Relaxed structures from a DFT study of these cases:
- the reaction [C2H5S]* + MoO2Cl2 → Cl* + [C2H5S]MoO2Cl at a full inhibitor layer of ethanethiol (bound by EtSH + OH* → C2H5S* + H2O; 4.5 per nm²), less one molecule per cell, on amorphous Al2O3 with 7.2 OH per nm²
- MoO2Cl2 adsorbed on a full inhibitor layer of ethanethiol (bound by EtSH + OH* → C2H5S* + H2O; 4.5 per nm²), less one molecule per cell, on amorphous Al2O3 with 7.2 OH per nm²
- the reaction O-H* + MoO2Cl2 → O-MoO2Cl* + HCl at a full inhibitor layer of ethanethiol (bound by EtSH + OH* → C2H5S* + H2O; 4.5 per nm²), less one molecule per cell, on amorphous Al2O3 with 7.2 OH per nm²
- the reaction O-H* + MoO2Cl2 → O-MoO2Cl* + HCl at a full inhibitor layer of ethanethiol (bound by EtSH + OH* → C2H5S* + H2O; 4.5 per nm²) on amorphous Al2O3 with 7.2 OH per nm²
- the reaction [C2H5S]* + MoO2Cl2 → Cl* + [C2H5S]MoO2Cl at a full inhibitor layer of ethanethiol (bound by EtSH + OH* → C2H5S* + H2O; 4.5 per nm²) on amorphous Al2O3 with 7.2 OH per nm²
- MoO2Cl2 adsorbed on a full inhibitor layer of ethanethiol (bound by EtSH + OH* → C2H5S* + H2O; 4.5 per nm²) on amorphous Al2O3 with 7.2 OH per nm²

They can include metastable forms and reference structures, such as a clean host or a free molecule. Learned potentials proposed many of the starting structures, and made any amorphous part.

A slab (Al36C10Cl2H34MoO58S5), relaxed in r2SCAN+rVV10 with the first 52 atoms held:
146
Lattice="10.3634 0 0 -0.0736 10.699 0 0 0 27.5" pbc="T T F"
H 0.559 4.656 6
H 9.607 0.713 6.199
H 5.632 10.403 6.731
O 0.467 5.129 6.829
O 9.748 10.666 6.761
H 9.216 6.821 7.071
O 5.081 10.394 7.52
H 5.85 3.325 7.611
H 1.074 0.032 7.696
O 8.667 6.339 7.703
O 9.895 2.857 7.856
O 7.309 9.059 7.923
O 7.394 1.112 8.008
O 5.21 2.731 8.013
O 2.407 3.369 8.13
Al 9.449 4.684 8.081
Al 1.776 5.05 8.104
O 2.843 6.349 8.106
Al 8.641 10.293 8.097
O 1.708 0.529 8.281
Al 1.059 2.227 8.485
Al 5.694 1.061 8.626
O 7.882 4.029 8.639
O 9.609 8.793 8.656
Al 8.473 2.212 8.85
Al 5.698 9.097 8.78
Al 8.071 7.672 8.858
O 3.776 9.044 9.201
Al 3.864 3.176 9.336
O 0.419 4.942 9.326
O 9.387 0.712 9.424
Al 3.141 7.388 9.432
O 4.031 1.361 9.509
O 6.329 7.542 9.528
Al 2.936 10.63 9.5
O 5.972 10.427 9.972
Al 6.879 4.149 10.114
O 0.801 2.328 10.245
O 5.134 4.168 10.174
Al 10.305 8.272 10.16
O 1.593 7.613 10.329
O 9.011 7.104 10.36
O 7.605 2.534 10.503
O 2.728 4.054 10.619
Al 0.226 0.58 10.739
O 4.096 6.629 10.674
Al 0.954 4.024 10.781
O 1.936 10.629 10.955
O 7.274 5.504 11.122
Al 5.875 6.843 11.183
O 9.971 9.604 11.252
Al 4.009 4.947 11.604
Al 8.895 5.906 11.685
Al 5.882 10.136 11.65
O 10.034 4.495 11.922
Al 8.06 1.867 12.083
Al 1.982 7.245 12.064
O 6.401 8.488 12.164
O 9.753 1.287 12.261
O 6.838 0.68 12.529
O 2.462 5.637 12.566
O 5.241 5.969 12.628
O 4.429 10.546 12.637
O 4.545 3.582 12.743
O 0.315 7.432 12.699
Al 2.578 10.408 12.678
Al 10.082 9.09 12.899
O 2.802 8.529 12.994
O 7.739 3.193 13.198
O 2.342 1.402 13.369
O 8.584 5.912 13.428
O 0.909 10.166 13.543
Al 6.07 3.474 13.749
Al 0.427 1.16 13.767
Al 3.534 2.61 13.83
Al 9.459 4.31 13.804
Al 7.032 8.526 13.896
Al 5.598 0.428 14.003
O 8.801 8.556 13.954
Al 2.17 5.319 14.299
Al 5.157 6.21 14.335
O 0.235 2.881 14.36
Al 9.73 6.921 14.434
O 5.164 2.042 14.493
O 0.449 5.468 14.539
H 1.161 3.246 14.64
O 6.818 10.131 14.704
O 2.601 3.722 14.769
Al 2.927 8.224 14.759
O 6.064 4.793 14.948
O 3.441 6.509 14.882
O 6.065 7.53 14.875
O 9.577 0.819 15.12
O 8.645 3.999 15.46
S 4.071 9.918 15.725
H 2.331 0.835 15.782
S 0.933 8.231 15.848
Al 8.119 10.626 15.801
O 8.638 6.626 15.911
Al 9.262 2.433 15.988
Al 7.512 5.238 15.95
O 7.668 1.548 16.418
C 2.934 0.339 16.543
H 8.469 7.42 16.488
H 4.494 1.802 16.816
H 1.91 6.275 16.928
H 4.485 5.319 17.111
H 2.198 10.409 17.135
H 7.264 1.733 17.288
C 1.244 7.075 17.252
C 3.692 1.339 17.392
H 5.018 3.684 17.5
H 0.276 6.631 17.474
S 8.419 9.217 17.488
H 6.132 8.46 17.608
H 3.011 2.129 17.716
S 10.262 2.871 17.944
C 4.968 4.703 17.873
H 0.351 0.495 17.985
S 6.68 5.35 18.043
H 6.24 10.185 17.964
H 2.791 8.242 18.234
C 6.695 9.212 18.162
H 4.13 0.864 18.27
C 1.807 7.815 18.449
C 0.069 1.219 18.752
H 1.135 8.617 18.759
H 3.173 4.485 19.024
H 9.448 0.929 19.119
C 4.213 4.785 19.185
Cl 6.798 2.187 19.279
H 1.913 7.122 19.285
H 2.073 1.518 19.536
H 4.222 5.801 19.582
Cl 9.404 5.896 19.634
C 6.72 8.924 19.649
C 1.078 1.246 19.884
H 4.646 4.127 19.937
H 7.188 7.959 19.851
H 5.698 8.894 20.036
Mo 8.083 4.045 20.05
H 7.267 9.697 20.189
H 1.134 0.254 20.34
H 0.778 1.954 20.654
O 9.144 3.119 20.973
O 6.97 4.657 21.145

A slab (Al36C10Cl2H34MoO58S5), relaxed in r2SCAN+rVV10 with the first 52 atoms held:
146
Lattice="10.3634 0 0 -0.0736 10.699 0 0 0 27.5" pbc="T T F"
H 0.559 4.656 6
H 9.607 0.713 6.199
H 5.632 10.403 6.731
O 0.467 5.129 6.829
O 9.748 10.666 6.761
H 9.216 6.821 7.071
O 5.081 10.394 7.52
H 5.85 3.325 7.611
H 1.074 0.032 7.696
O 8.667 6.339 7.703
O 9.895 2.857 7.856
O 7.309 9.059 7.923
O 7.394 1.112 8.008
O 5.21 2.731 8.013
O 2.407 3.369 8.13
Al 9.449 4.684 8.081
Al 1.776 5.05 8.104
O 2.843 6.349 8.106
Al 8.641 10.293 8.097
O 1.708 0.529 8.281
Al 1.059 2.227 8.485
Al 5.694 1.061 8.626
O 7.882 4.029 8.639
O 9.609 8.793 8.656
Al 8.473 2.212 8.85
Al 5.698 9.097 8.78
Al 8.071 7.672 8.858
O 3.776 9.044 9.201
Al 3.864 3.176 9.336
O 0.419 4.942 9.326
O 9.387 0.712 9.424
Al 3.141 7.388 9.432
O 4.031 1.361 9.509
O 6.329 7.542 9.528
Al 2.936 10.63 9.5
O 5.972 10.427 9.972
Al 6.879 4.149 10.114
O 0.801 2.328 10.245
O 5.134 4.168 10.174
Al 10.305 8.272 10.16
O 1.593 7.613 10.329
O 9.011 7.104 10.36
O 7.605 2.534 10.503
O 2.728 4.054 10.619
Al 0.226 0.58 10.739
O 4.096 6.629 10.674
Al 0.954 4.024 10.781
O 1.936 10.629 10.955
O 7.274 5.504 11.122
Al 5.875 6.843 11.183
O 9.971 9.604 11.252
Al 4.009 4.947 11.604
Al 5.881 10.138 11.65
Al 8.895 5.905 11.687
O 10.034 4.495 11.923
Al 8.062 1.868 12.083
Al 1.981 7.244 12.063
O 6.402 8.491 12.165
O 9.753 1.286 12.26
O 6.835 0.685 12.528
O 2.461 5.637 12.566
O 5.239 5.97 12.626
O 4.429 10.55 12.634
O 4.549 3.579 12.741
O 0.314 7.43 12.698
Al 2.578 10.41 12.677
Al 10.083 9.089 12.899
O 2.801 8.53 12.989
O 7.745 3.191 13.205
O 2.343 1.403 13.368
O 8.584 5.906 13.433
O 0.909 10.166 13.544
Al 6.071 3.47 13.749
Al 0.426 1.16 13.768
Al 3.536 2.611 13.829
Al 9.457 4.306 13.811
Al 7.034 8.532 13.897
Al 5.598 0.429 14.003
O 8.802 8.553 13.954
Al 2.17 5.32 14.299
Al 5.159 6.214 14.332
O 0.237 2.883 14.355
Al 9.729 6.92 14.435
O 5.164 2.042 14.501
O 0.449 5.469 14.543
H 1.161 3.247 14.639
O 6.826 10.141 14.703
O 2.608 3.725 14.767
Al 2.924 8.227 14.753
O 6.07 4.795 14.937
O 3.441 6.513 14.878
O 6.065 7.536 14.872
O 9.571 0.822 15.117
O 8.651 3.994 15.483
S 4.083 9.916 15.707
H 2.484 0.976 15.781
S 0.934 8.237 15.848
Al 8.118 10.634 15.809
Al 7.511 5.239 15.946
O 8.638 6.625 15.915
Al 9.287 2.43 16.007
C 2.986 0.366 16.533
O 7.685 1.551 16.457
H 8.462 7.419 16.49
H 4.64 1.655 17.032
H 4.42 5.344 16.995
H 1.973 6.329 16.953
H 2.156 10.452 17.019
H 7.288 1.738 17.326
C 1.253 7.09 17.258
H 4.943 3.719 17.427
H 0.303 6.594 17.444
C 3.762 1.224 17.513
S 8.406 9.216 17.491
H 6.102 8.515 17.592
H 0.186 0.372 17.79
C 4.878 4.744 17.783
H 3.135 2.048 17.861
S 0.001 2.791 17.921
S 6.579 5.405 18.001
H 6.253 10.23 17.978
C 6.681 9.242 18.161
H 2.709 8.324 18.292
H 4.095 0.642 18.374
C 1.736 7.858 18.472
C 0.39 1.102 18.574
H 1.019 8.633 18.748
H 1.463 1.105 18.759
H 3.043 4.552 18.872
C 4.077 4.851 19.065
Cl 6.665 2.325 19.332
H 1.837 7.174 19.317
H 4.076 5.875 19.442
Cl 9.268 5.964 19.533
C 6.686 8.928 19.643
H 8.939 0.769 19.706
C 10.018 0.736 19.845
H 4.481 4.207 19.846
H 7.122 7.947 19.833
H 5.659 8.922 20.02
Mo 7.876 4.21 20.107
H 10.214 10.415 20.133
H 7.251 9.673 20.204
H 10.276 1.409 20.66
O 8.96 3.359 21.072
O 6.772 4.886 21.168

A slab (Al36C10H34O56S5), relaxed in r2SCAN+rVV10 with the first 52 atoms held:
141
Lattice="10.3634 0 0 -0.0736 10.699 0 0 0 27.5" pbc="T T F"
H 0.559 4.656 6
H 9.607 0.713 6.199
H 5.632 10.403 6.731
O 0.467 5.129 6.829
O 9.748 10.666 6.761
H 9.216 6.821 7.071
O 5.081 10.394 7.52
H 5.85 3.325 7.611
H 1.074 0.032 7.696
O 8.667 6.339 7.703
O 9.895 2.857 7.856
O 7.309 9.059 7.923
O 7.394 1.112 8.008
O 5.21 2.731 8.013
O 2.407 3.369 8.13
Al 9.449 4.684 8.081
Al 1.776 5.05 8.104
O 2.843 6.349 8.106
Al 8.641 10.293 8.097
O 1.708 0.529 8.281
Al 1.059 2.227 8.485
Al 5.694 1.061 8.626
O 7.882 4.029 8.639
O 9.609 8.793 8.656
Al 8.473 2.212 8.85
Al 5.698 9.097 8.78
Al 8.071 7.672 8.858
O 3.776 9.044 9.201
Al 3.864 3.176 9.336
O 0.419 4.942 9.326
O 9.387 0.712 9.424
Al 3.141 7.388 9.432
O 4.031 1.361 9.509
O 6.329 7.542 9.528
Al 2.936 10.63 9.5
O 5.972 10.427 9.972
Al 6.879 4.149 10.114
O 0.801 2.328 10.245
O 5.134 4.168 10.174
Al 10.305 8.272 10.16
O 1.593 7.613 10.329
O 9.011 7.104 10.36
O 7.605 2.534 10.503
O 2.728 4.054 10.619
Al 0.226 0.58 10.739
O 4.096 6.629 10.674
Al 0.954 4.024 10.781
O 1.936 10.629 10.955
O 7.274 5.504 11.122
Al 5.875 6.843 11.183
O 9.971 9.604 11.252
Al 4.009 4.947 11.604
Al 5.883 10.135 11.649
Al 8.895 5.912 11.684
O 10.033 4.498 11.916
Al 8.059 1.866 12.081
Al 1.971 7.244 12.067
O 6.41 8.497 12.17
O 9.751 1.282 12.257
O 6.843 0.673 12.534
O 2.457 5.638 12.564
O 5.239 5.971 12.633
O 4.434 10.547 12.639
O 4.545 3.577 12.733
O 0.302 7.426 12.695
Al 2.581 10.396 12.681
Al 10.069 9.079 12.901
O 2.799 8.522 13.002
O 7.727 3.2 13.178
O 2.353 1.389 13.371
O 8.578 5.906 13.421
O 0.907 10.15 13.538
Al 6.069 3.503 13.734
Al 0.441 1.149 13.753
Al 3.541 2.607 13.824
Al 9.461 4.307 13.78
Al 7.016 8.563 13.917
Al 5.606 0.446 14
O 8.787 8.546 13.971
O 0.26 2.88 14.306
Al 2.162 5.325 14.297
Al 5.153 6.235 14.343
O 5.179 2.06 14.504
O 0.439 5.474 14.549
Al 9.68 6.902 14.463
H 1.192 3.24 14.59
O 2.602 3.724 14.746
O 6.834 10.183 14.745
Al 2.91 8.223 14.769
O 6.073 4.82 14.939
O 3.424 6.509 14.894
O 5.974 7.618 14.867
O 9.6 0.813 15.109
O 8.685 3.959 15.425
S 4.043 9.947 15.701
Al 8.141 10.677 15.834
H 2.486 1.047 15.86
O 8.537 6.569 15.93
S 0.899 8.218 15.874
Al 9.412 2.448 15.966
Al 7.507 5.093 16.024
H 8.37 7.359 16.505
C 2.978 0.393 16.58
O 7.843 1.594 16.553
H 1.615 6.134 16.922
H 4.555 4.252 17.049
H 2.132 10.482 17.047
H 4.586 1.739 17.113
H 7.211 2.046 17.128
C 1.191 7.07 17.287
H 6.031 9.095 17.433
S 8.448 9.216 17.491
C 3.766 1.199 17.594
S 0.444 2.852 17.639
H 4.808 5.911 17.601
H 0.196 6.847 17.674
C 4.947 4.859 17.866
H 3.103 1.937 18.048
S 6.757 4.529 18.045
H 3.061 7.953 17.953
H 0.096 0.5 18.149
C 6.755 9.313 18.219
C 2.067 7.714 18.343
H 4.182 0.556 18.372
H 6.596 10.339 18.562
C 0.232 1.401 18.75
H 1.614 8.634 18.719
H 3.153 4.646 19.038
H 6.779 7.303 19.028
H 8.499 1.661 19.212
C 4.234 4.543 19.167
H 2.193 7.028 19.183
H 1.181 1.299 19.281
C 6.626 8.33 19.368
H 4.438 3.517 19.48
C 9.452 1.561 19.734
H 5.626 8.4 19.806
H 4.56 5.208 19.968
H 7.355 8.54 20.152
H 9.586 2.452 20.348
H 9.393 0.687 20.389

A slab (Al36C10H34O56S5), relaxed in r2SCAN+rVV10 with the first 52 atoms held:
141
Lattice="10.3634 0 0 -0.0736 10.699 0 0 0 27.5" pbc="T T F"
H 0.559 4.656 6
H 9.607 0.713 6.199
H 5.632 10.403 6.731
O 0.467 5.129 6.829
O 9.748 10.666 6.761
H 9.216 6.821 7.071
O 5.081 10.394 7.52
H 5.85 3.325 7.611
H 1.074 0.032 7.696
O 8.667 6.339 7.703
O 9.895 2.857 7.856
O 7.309 9.059 7.923
O 7.394 1.112 8.008
O 5.21 2.731 8.013
O 2.407 3.369 8.13
Al 9.449 4.684 8.081
Al 1.776 5.05 8.104
O 2.843 6.349 8.106
Al 8.641 10.293 8.097
O 1.708 0.529 8.281
Al 1.059 2.227 8.485
Al 5.694 1.061 8.626
O 7.882 4.029 8.639
O 9.609 8.793 8.656
Al 8.473 2.212 8.85
Al 5.698 9.097 8.78
Al 8.071 7.672 8.858
O 3.776 9.044 9.201
Al 3.864 3.176 9.336
O 0.419 4.942 9.326
O 9.387 0.712 9.424
Al 3.141 7.388 9.432
O 4.031 1.361 9.509
O 6.329 7.542 9.528
Al 2.936 10.63 9.5
O 5.972 10.427 9.972
Al 6.879 4.149 10.114
O 0.801 2.328 10.245
O 5.134 4.168 10.174
Al 10.305 8.272 10.16
O 1.593 7.613 10.329
O 9.011 7.104 10.36
O 7.605 2.534 10.503
O 2.728 4.054 10.619
Al 0.226 0.58 10.739
O 4.096 6.629 10.674
Al 0.954 4.024 10.781
O 1.936 10.629 10.955
O 7.274 5.504 11.122
Al 5.875 6.843 11.183
O 9.971 9.604 11.252
Al 4.009 4.947 11.604
Al 5.882 10.136 11.65
Al 8.895 5.912 11.683
O 10.031 4.496 11.915
Al 8.059 1.865 12.08
Al 1.97 7.244 12.066
O 6.409 8.498 12.171
O 9.751 1.282 12.257
O 6.843 0.673 12.535
O 2.457 5.638 12.564
O 5.239 5.971 12.634
O 4.434 10.549 12.641
O 4.545 3.577 12.735
O 0.301 7.425 12.693
Al 2.58 10.396 12.682
Al 10.068 9.078 12.902
O 2.797 8.521 13.001
O 7.727 3.202 13.176
O 2.352 1.388 13.372
O 8.575 5.904 13.419
O 0.907 10.149 13.54
Al 6.069 3.505 13.736
Al 0.438 1.145 13.755
Al 3.54 2.606 13.825
Al 9.454 4.303 13.776
Al 7.016 8.566 13.918
Al 5.606 0.448 14.001
O 8.785 8.543 13.969
O 0.258 2.877 14.313
Al 2.159 5.324 14.296
Al 5.153 6.236 14.343
O 5.178 2.061 14.508
O 0.436 5.471 14.544
Al 9.678 6.899 14.461
H 1.192 3.239 14.591
O 2.598 3.723 14.747
Al 2.909 8.221 14.769
O 6.83 10.184 14.753
O 6.071 4.822 14.942
O 3.423 6.508 14.894
O 5.973 7.621 14.869
O 9.595 0.81 15.109
O 8.679 3.956 15.419
S 4.029 9.953 15.701
Al 8.137 10.679 15.844
H 2.523 1.097 15.856
O 8.539 6.566 15.929
S 0.898 8.206 15.876
Al 9.415 2.449 15.964
Al 7.507 5.091 16.026
H 8.389 7.358 16.508
C 2.942 0.387 16.569
O 7.855 1.597 16.573
H 1.608 6.111 16.908
H 2.047 10.478 16.946
H 4.569 4.203 17.055
H 7.229 2.05 17.154
H 4.55 1.646 17.284
C 1.186 7.045 17.279
H 6.057 8.787 17.311
S 8.429 9.211 17.496
S 0.435 2.889 17.64
H 4.791 5.868 17.6
C 3.68 1.112 17.676
H 0.19 6.819 17.661
C 4.949 4.82 17.87
S 6.766 4.524 18.049
H 3.061 7.904 17.967
H 3.007 1.85 18.117
C 6.689 9.171 18.113
C 2.061 7.675 18.345
H 6.376 10.195 18.332
H 4.016 0.419 18.449
H 0.569 0.63 18.518
H 1.615 8.598 18.72
H 9.408 1.39 18.949
C 0.119 1.561 18.871
H 3.159 4.583 19.042
H 6.907 7.275 19.133
C 4.241 4.496 19.171
H 2.167 6.983 19.184
C 6.597 8.3 19.351
H 4.461 3.474 19.486
H 5.563 8.271 19.709
H 4.558 5.168 19.971
H 1.77 2.158 20.138
C 0.698 1.968 20.214
H 7.226 8.685 20.155
H 0.221 2.88 20.577
H 0.544 1.179 20.953

A slab (Al36C10H34O56S5), relaxed in r2SCAN+rVV10 with the first 52 atoms held:
141
Lattice="10.3634 0 0 -0.0736 10.699 0 0 0 27.5" pbc="T T F"
H 0.559 4.656 6
H 9.607 0.713 6.199
H 5.632 10.403 6.731
O 0.467 5.129 6.829
O 9.748 10.666 6.761
H 9.216 6.821 7.071
O 5.081 10.394 7.52
H 5.85 3.325 7.611
H 1.074 0.032 7.696
O 8.667 6.339 7.703
O 9.895 2.857 7.856
O 7.309 9.059 7.923
O 7.394 1.112 8.008
O 5.21 2.731 8.013
O 2.407 3.369 8.13
Al 9.449 4.684 8.081
Al 1.776 5.05 8.104
O 2.843 6.349 8.106
Al 8.641 10.293 8.097
O 1.708 0.529 8.281
Al 1.059 2.227 8.485
Al 5.694 1.061 8.626
O 7.882 4.029 8.639
O 9.609 8.793 8.656
Al 8.473 2.212 8.85
Al 5.698 9.097 8.78
Al 8.071 7.672 8.858
O 3.776 9.044 9.201
Al 3.864 3.176 9.336
O 0.419 4.942 9.326
O 9.387 0.712 9.424
Al 3.141 7.388 9.432
O 4.031 1.361 9.509
O 6.329 7.542 9.528
Al 2.936 10.63 9.5
O 5.972 10.427 9.972
Al 6.879 4.149 10.114
O 0.801 2.328 10.245
O 5.134 4.168 10.174
Al 10.305 8.272 10.16
O 1.593 7.613 10.329
O 9.011 7.104 10.36
O 7.605 2.534 10.503
O 2.728 4.054 10.619
Al 0.226 0.58 10.739
O 4.096 6.629 10.674
Al 0.954 4.024 10.781
O 1.936 10.629 10.955
O 7.274 5.504 11.122
Al 5.875 6.843 11.183
O 9.971 9.604 11.252
Al 4.009 4.947 11.604
Al 5.885 10.133 11.649
Al 8.894 5.915 11.684
O 10.027 4.495 11.915
Al 8.061 1.866 12.079
Al 1.968 7.243 12.065
O 6.411 8.497 12.176
O 9.754 1.286 12.254
O 6.844 0.673 12.533
O 2.454 5.635 12.56
O 5.241 5.968 12.631
O 4.434 10.55 12.634
O 4.536 3.578 12.74
O 0.302 7.427 12.697
Al 2.58 10.396 12.685
Al 10.068 9.079 12.904
O 2.797 8.52 12.996
O 7.723 3.204 13.171
O 2.346 1.388 13.377
O 8.574 5.913 13.421
O 0.907 10.147 13.547
Al 6.065 3.505 13.734
Al 0.437 1.146 13.753
Al 3.533 2.604 13.832
Al 9.451 4.308 13.773
Al 7.019 8.568 13.924
Al 5.6 0.455 13.989
O 8.792 8.55 13.985
O 0.256 2.875 14.33
Al 2.161 5.323 14.292
Al 5.157 6.237 14.339
O 5.175 2.062 14.509
O 0.434 5.463 14.528
Al 9.682 6.899 14.47
H 1.196 3.241 14.598
O 2.589 3.72 14.756
Al 2.903 8.214 14.763
O 6.81 10.187 14.753
O 6.068 4.82 14.94
O 3.43 6.504 14.878
O 5.989 7.61 14.874
O 9.571 0.814 15.084
O 8.669 3.965 15.41
S 3.992 9.961 15.69
Al 8.191 0.002 15.837
Al 9.419 2.458 15.943
O 8.545 6.571 15.94
S 0.929 8.133 15.931
Al 7.503 5.103 16.018
H 1.841 0.155 16.096
H 3.124 1.327 16.443
H 8.379 7.366 16.506
C 2.813 0.288 16.569
O 7.848 1.627 16.554
H 1.238 5.879 16.792
H 4.601 4.212 16.983
H 7.214 2.083 17.123
C 1.39 6.872 17.217
H 6.002 8.953 17.342
H 2.457 7.011 17.407
S 8.396 9.254 17.499
S 0.475 2.816 17.616
H 4.752 5.844 17.636
C 4.937 4.787 17.845
S 6.759 4.553 18.047
C 2.686 10.609 18.034
C 6.666 9.289 18.138
H 2.394 9.564 18.154
H 9.901 6.787 18.332
H 6.409 10.323 18.385
H 3.729 0.054 18.515
H 2.02 0.537 18.534
C 0.589 7.018 18.494
H 9.886 0.99 18.901
H 0.658 8.024 18.908
C 9.945 2.071 19.045
H 3.124 4.461 18.956
H 8.927 2.464 19.066
C 4.203 4.355 19.1
H 6.808 7.363 19.114
H 0.979 6.307 19.227
H 4.407 3.307 19.328
C 6.551 8.397 19.36
H 5.525 8.414 19.736
H 4.506 4.952 19.961
H 7.214 8.734 20.158
H 1.327 2.039 20.33
C 0.301 2.413 20.336
H 0.341 3.494 20.481
H 10.144 1.97 21.188

A slab (Al36C10H34O56S5), relaxed in r2SCAN+rVV10 with the first 52 atoms held:
141
Lattice="10.3634 0 0 -0.0736 10.699 0 0 0 27.5" pbc="T T F"
H 0.559 4.656 6
H 9.607 0.713 6.199
H 5.632 10.403 6.731
O 0.467 5.129 6.829
O 9.748 10.666 6.761
H 9.216 6.821 7.071
O 5.081 10.394 7.52
H 5.85 3.325 7.611
H 1.074 0.032 7.696
O 8.667 6.339 7.703
O 9.895 2.857 7.856
O 7.309 9.059 7.923
O 7.394 1.112 8.008
O 5.21 2.731 8.013
O 2.407 3.369 8.13
Al 9.449 4.684 8.081
Al 1.776 5.05 8.104
O 2.843 6.349 8.106
Al 8.641 10.293 8.097
O 1.708 0.529 8.281
Al 1.059 2.227 8.485
Al 5.694 1.061 8.626
O 7.882 4.029 8.639
O 9.609 8.793 8.656
Al 8.473 2.212 8.85
Al 5.698 9.097 8.78
Al 8.071 7.672 8.858
O 3.776 9.044 9.201
Al 3.864 3.176 9.336
O 0.419 4.942 9.326
O 9.387 0.712 9.424
Al 3.141 7.388 9.432
O 4.031 1.361 9.509
O 6.329 7.542 9.528
Al 2.936 10.63 9.5
O 5.972 10.427 9.972
Al 6.879 4.149 10.114
O 0.801 2.328 10.245
O 5.134 4.168 10.174
Al 10.305 8.272 10.16
O 1.593 7.613 10.329
O 9.011 7.104 10.36
O 7.605 2.534 10.503
O 2.728 4.054 10.619
Al 0.226 0.58 10.739
O 4.096 6.629 10.674
Al 0.954 4.024 10.781
O 1.936 10.629 10.955
O 7.274 5.504 11.122
Al 5.875 6.843 11.183
O 9.971 9.604 11.252
Al 4.009 4.947 11.604
Al 5.877 10.136 11.646
Al 8.896 5.914 11.689
O 10.029 4.492 11.92
Al 8.058 1.867 12.08
Al 1.969 7.242 12.065
O 6.413 8.499 12.164
O 9.751 1.283 12.261
O 6.822 0.692 12.518
O 2.455 5.634 12.561
O 5.242 5.965 12.627
O 4.423 10.548 12.627
O 4.536 3.575 12.74
O 0.3 7.421 12.689
Al 2.573 10.394 12.685
Al 10.069 9.073 12.903
O 2.794 8.52 13.002
O 7.73 3.199 13.183
O 2.343 1.381 13.386
O 8.574 5.908 13.43
O 0.901 10.142 13.554
Al 6.066 3.494 13.734
Al 0.423 1.136 13.769
Al 3.531 2.6 13.829
Al 9.453 4.305 13.784
Al 7.026 8.564 13.905
Al 5.585 0.445 13.985
O 8.796 8.537 13.982
Al 2.165 5.323 14.294
Al 5.169 6.231 14.334
O 0.255 2.864 14.353
O 5.17 2.056 14.509
O 0.438 5.465 14.53
Al 9.685 6.9 14.472
H 1.202 3.236 14.609
O 6.822 10.187 14.705
O 2.585 3.716 14.753
Al 2.925 8.216 14.768
O 6.076 4.813 14.932
O 3.442 6.5 14.874
O 6.017 7.594 14.861
O 9.557 0.806 15.11
O 8.677 3.973 15.432
S 4.058 9.935 15.705
Al 8.139 0.017 15.846
S 0.95 8.135 15.93
Al 9.422 2.461 15.956
Al 7.5 5.114 16.02
O 8.574 6.57 15.966
H 1.912 0.088 16.233
H 3.168 1.335 16.344
H 8.388 7.348 16.542
C 2.918 0.302 16.594
O 7.852 1.649 16.574
H 4.586 4.199 16.918
H 0.91 5.903 16.869
H 7.189 2.098 17.117
H 2.451 6.713 17.188
C 1.367 6.839 17.196
H 4.71 5.846 17.549
S 7.97 9.249 17.498
S 0.512 2.748 17.622
C 4.894 4.793 17.779
S 6.711 4.579 18.038
C 3.036 0.066 18.086
H 2.732 9.727 18.331
H 10.199 9.716 18.312
H 4.05 0.272 18.435
H 9.184 0.37 18.571
H 2.336 0.721 18.608
C 0.878 7.227 18.573
H 10.155 7.319 18.589
C 9.199 9.988 18.649
H 3.05 4.463 18.828
H 8.787 2.584 18.871
H 1.311 8.169 18.909
C 4.125 4.376 19.017
C 9.823 2.8 19.135
H 9.56 4.94 19.184
H 4.333 3.335 19.272
H 1.163 6.449 19.283
H 10.172 2 19.791
C 9.91 4.139 19.837
H 4.387 4.996 19.876
H 0.575 4.356 20.132
C 8.936 9.535 20.073
H 8.972 8.448 20.161
H 7.95 9.862 20.406
H 9.285 4.139 20.734
H 9.687 9.956 20.747
